Relaxed structures from a DFT study of the reaction Si-O + H2O → Si-OH + H-O of one molecule with one Si-O bond in organosilicate glass (SiCOH) with two methyl groups to three Si (modelled as Si27C18O45H54)

They can include metastable forms, forms that only their symmetry keeps from distorting, and reference structures, such as a clean host or a free molecule. Many lattices were held, and may come from another functional. Learned potentials proposed many of the starting structures, and made any amorphous part.

A cell of the film after the gas was taken out (18 C, 54 H, 45 O and 27 Si atoms), relaxed in r2SCAN+rVV10:
144
Lattice="12.0142 -0.9735 0.2358 -0.9962 12.2226 0.3549 0.2379 0.334 12.0871" pbc="T T T"
H 6.177 2.78 0.326
O 0.591 6.104 0.339
H 3.613 1.639 0.57
Si 2.077 5.508 0.569
H 7.856 2.493 0.811
O 4.181 8.757 0.94
Si 11.266 5.436 1.444
H 10.068 9.693 1.418
H 9.284 11.268 1.599
O 8.01 6 1.813
H -0.363 8.737 1.972
O 2.355 5.354 2.148
C 9.815 10.48 2.137
O 10.818 4.082 2.23
H 11.451 1.028 2.383
O 5.829 7.328 2.415
C -0.5 7.756 2.436
Si 4.691 8.475 2.435
H 10.745 10.913 2.516
H 9.728 1.351 2.561
Si 7.332 6.989 2.882
H 1.641 9.768 2.942
O 8.178 8.35 3.031
C 10.694 1.41 3.074
H 0.367 7.553 3.074
O 5.27 9.853 3.052
H 10.643 6.839 3.333
H 3.411 2.736 3.363
H 7.411 3.667 3.373
O 3.478 7.962 3.37
H 0.722 11.201 3.432
Si 11.068 3.149 3.544
Si 8.801 9.775 3.5
H 7.687 1.943 3.696
Si 2.12 4.821 3.665
C 1.534 10.528 3.72
H 2.461 11.111 3.741
O 0.601 4.275 3.793
H 5.811 0.297 3.886
H 10.656 0.75 3.946
O 7.567 10.753 3.948
H 4.391 4.084 3.963
H 1.117 1.994 4.089
C 3.419 3.583 4.055
C 7.434 2.904 4.157
O 7.303 6.188 4.277
Si 6.034 10.401 4.385
H 0.652 0.338 4.512
H 6.427 2.815 4.578
O 2.276 6.076 4.698
H 2.299 0.897 4.834
C 1.25 1.202 4.824
O 10.118 3.638 4.766
O 9.726 9.521 4.812
Si 3.132 7.428 4.861
H 3.327 3.206 5.077
C 5.133 11.855 5.051
H 6.738 0.213 5.393
O -0.256 9.035 5.404
Si 1.209 9.741 5.356
Si 8.669 3.342 5.454
O 6.101 9.198 5.49
O 2.293 8.56 5.64
H 4.237 11.519 5.586
Si 7.98 6.221 5.749
O 9.372 7.032 5.691
O 4.482 7.146 5.718
Si 10.201 8.405 5.881
O 8.229 4.712 6.238
Si 0.665 1.685 6.497
O 8.763 2.158 6.55
Si 5.67 7.975 6.454
O 1.321 10.826 6.549
H 7.83 11.227 6.525
O 11.078 0.945 6.677
O 6.928 6.982 6.715
H 4.982 4.857 6.755
O 1.384 3.044 7.051
H 5.796 3.347 7.183
Si 9.596 1.004 7.343
H 1.25 6.165 7.278
O 9.994 9.006 7.361
O 0.995 0.472 7.536
H 4.065 3.539 7.498
C 5.028 4.059 7.502
C 7.775 11.594 7.554
H 2.904 5.735 7.715
O 5.218 8.499 7.913
H 6.725 11.619 7.864
H 4.024 0.271 8.042
Si 0.913 11.357 8.039
C 1.866 5.697 8.053
H 8.302 10.863 8.175
H 11.172 6.326 8.266
Si 1.266 3.989 8.38
O 0.015 10.227 8.796
O 9.705 1.402 8.916
Si 10.538 8.616 8.858
C 2.463 11.73 8.946
H 1.778 6.303 8.963
H 9.573 6.366 9.01
O 11.725 3.103 9.067
C 10.582 6.792 9.065
H 3.1 10.846 9.052
Si 5.48 4.67 9.187
O 5.402 6.287 9.33
Si 5.597 7.88 9.377
O 6.979 4.137 9.507
O 2.112 3.248 9.566
O 7.122 8.269 9.738
Si 10.482 2.459 9.882
O 9.529 9.351 9.9
H 2.245 12.13 9.938
H 11.019 6.485 10.02
O 9.469 3.67 10.247
O 4.505 4.062 10.34
O 4.603 8.568 10.448
H 7.187 11.284 10.545
H 1.53 9.074 10.607
Si 8.161 9.047 10.722
Si 3.106 3.418 10.836
Si 7.986 4.044 10.772
H 4.099 1.178 11.101
H 11.672 0.736 11.167
C 11.056 1.608 11.411
O 8.037 5.544 11.398
C 7.444 10.609 11.367
C 2.069 9.37 11.511
H 2.263 10.445 11.456
H 7.35 1.822 11.639
C 3.406 1.804 11.671
Si 3.637 8.448 11.744
H 2.474 1.246 11.815
O 2.42 4.415 11.925
H 10.202 1.267 12.006
H 11.648 2.291 12.03
C 7.408 2.839 12.043
O 3.39 6.865 12.025
O 8.552 8.058 11.959
H 6.538 10.414 11.951
H 8.164 11.127 12.007
O 10.387 6.179 12.428
Si 8.811 6.527 12.392
H 1.41 9.196 12.367
